Relaxed point defects in B2PAs (Pmc21)

Each is one defect in a periodic cell, named by the atoms that it adds and removes. Nearby atoms may have rearranged, and its site needn't be the most stable one. Unless it was free, the lattice is the bulk crystal's, which may come from another functional.

B in place of one As atom (As39B81P40, charge -2), relaxed in r2SCAN+rVV10:
160
Lattice="13.078 0 0 6.539 5.6687 -10.8526 6.539 11.3373 5.4263" pbc="T T T"
As 8.173 4.716 -8.824
As 11.439 4.723 -8.824
As 14.712 4.713 -8.823
As 17.986 4.723 -8.824
P 9.781 7.638 -8.818
P 13.071 7.588 -8.82
P 16.354 7.588 -8.82
P 19.644 7.638 -8.818
B 8.175 6.685 -8.199
B 11.422 6.702 -8.195
B 14.714 6.683 -8.189
B 18.005 6.702 -8.195
B 9.618 9.5 -8.169
B 19.808 9.499 -8.17
B 13.056 9.402 -8.098
B 16.37 9.402 -8.098
P 9.775 9.45 -6.157
P 19.649 9.449 -6.158
As 21.252 12.267 -6.162
P 6.537 3.764 -6.108
P 9.809 3.763 -6.108
P 13.077 3.765 -6.107
P 16.347 3.765 -6.107
As 8.175 6.638 -6.119
As 11.437 6.643 -6.113
As 14.713 6.636 -6.108
As 17.99 6.643 -6.114
P 13.069 9.433 -6.114
P 16.355 9.433 -6.114
As 11.439 12.299 -6.122
As 14.714 12.301 -6.113
As 17.988 12.299 -6.122
P 13.076 15.099 -6.109
P 16.348 15.099 -6.109
P 19.62 15.085 -6.111
P 22.881 15.086 -6.112
B 4.903 4.673 -5.473
B 8.173 4.671 -5.477
B 11.443 4.673 -5.473
B 14.712 4.668 -5.469
B 11.424 10.331 -5.491
B 14.712 10.333 -5.481
B 18.001 10.33 -5.492
B 21.251 10.339 -5.455
B 14.712 16.006 -5.478
B 17.987 16.001 -5.479
B 21.251 15.998 -5.477
B 24.516 16.001 -5.479
B 9.803 7.641 -5.39
B 13.077 7.623 -5.375
B 16.35 7.623 -5.374
B 19.623 7.641 -5.39
B 13.074 13.286 -5.381
B 16.352 13.286 -5.381
B 19.632 13.273 -5.387
B 22.873 13.273 -5.387
P 3.27 1.915 -3.384
P 6.538 1.907 -3.393
P 9.808 1.907 -3.392
P 13.077 1.915 -3.385
As 4.898 4.708 -3.388
As 8.174 4.709 -3.396
As 11.448 4.709 -3.388
As 14.713 4.708 -3.386
P 6.54 7.586 -3.404
P 9.808 7.586 -3.403
P 13.082 7.576 -3.389
P 16.344 7.576 -3.389
As 8.174 10.38 -3.395
As 11.439 10.374 -3.407
As 14.713 10.375 -3.399
As 17.986 10.374 -3.408
P 13.076 13.249 -3.398
P 16.35 13.248 -3.399
P 19.62 13.247 -3.402
P 22.884 13.247 -3.402
B 8.175 6.679 -2.767
B 11.441 6.679 -2.762
B 17.987 6.679 -2.761
B 11.442 12.342 -2.766
B 14.714 12.344 -2.764
B 17.986 12.341 -2.766
B 21.253 12.345 -2.757
B 6.539 3.721 -2.66
B 9.81 3.72 -2.659
B 14.714 6.669 -2.737
B 9.807 9.393 -2.659
B 13.077 9.39 -2.662
B 16.351 9.39 -2.662
B 19.62 9.392 -2.659
B 13.079 15.06 -2.666
B 16.348 15.06 -2.666
B 19.614 15.061 -2.666
B 22.89 15.061 -2.666
B 3.265 3.725 -2.633
B 13.084 3.725 -2.634
As 1.635 0.971 -0.68
As 4.899 0.965 -0.678
As 8.174 0.962 -0.682
As 11.451 0.966 -0.679
P 6.532 3.766 -0.676
P 9.814 3.766 -0.676
As 4.9 6.628 -0.681
As 8.174 6.633 -0.686
As 11.45 6.628 -0.681
P 9.809 9.429 -0.68
P 13.078 9.42 -0.678
P 16.346 9.419 -0.678
P 19.615 9.429 -0.68
As 11.44 12.297 -0.683
As 14.712 12.297 -0.682
As 17.984 12.297 -0.684
As 21.251 12.304 -0.68
P 3.237 3.783 -0.637
P 13.109 3.782 -0.638
As 14.714 6.586 -0.643
B 6.538 1.951 0.05
B 9.81 1.951 0.049
B 4.897 4.664 -0.04
B 8.173 4.665 -0.049
B 11.45 4.664 -0.041
B 6.537 7.618 0.049
B 9.811 7.617 0.048
B 8.173 10.335 -0.046
B 11.445 10.331 -0.046
B 14.712 10.329 -0.048
B 17.979 10.331 -0.046
B 13.076 13.287 0.05
B 16.348 13.288 0.05
B 3.268 1.957 0.056
B 13.08 1.957 0.055
B 13.086 7.61 0.053
B 16.341 7.61 0.053
B 9.808 13.292 0.057
B 19.616 13.291 0.056
B 14.712 4.658 0.18
As 4.84 4.702 2.036
As 8.172 4.708 2.031
As 11.505 4.701 2.034
B 14.712 4.698 2.036
P 13.112 7.52 2.033
P 16.314 7.52 2.033
P 6.535 7.574 2.03
P 9.813 7.573 2.03
As 8.172 10.377 2.032
As 11.452 10.363 2.033
As 14.711 10.361 2.033
As 17.971 10.363 2.033
B 14.714 6.445 2.584
B 4.903 6.669 2.65
B 11.448 6.668 2.65
B 8.175 6.677 2.658
B 8.174 12.343 2.668
B 11.445 12.337 2.668
B 14.713 12.335 2.664
B 17.982 12.336 2.668
B 6.538 9.386 2.76
B 9.809 9.386 2.76
B 13.087 9.351 2.758
B 16.338 9.352 2.757
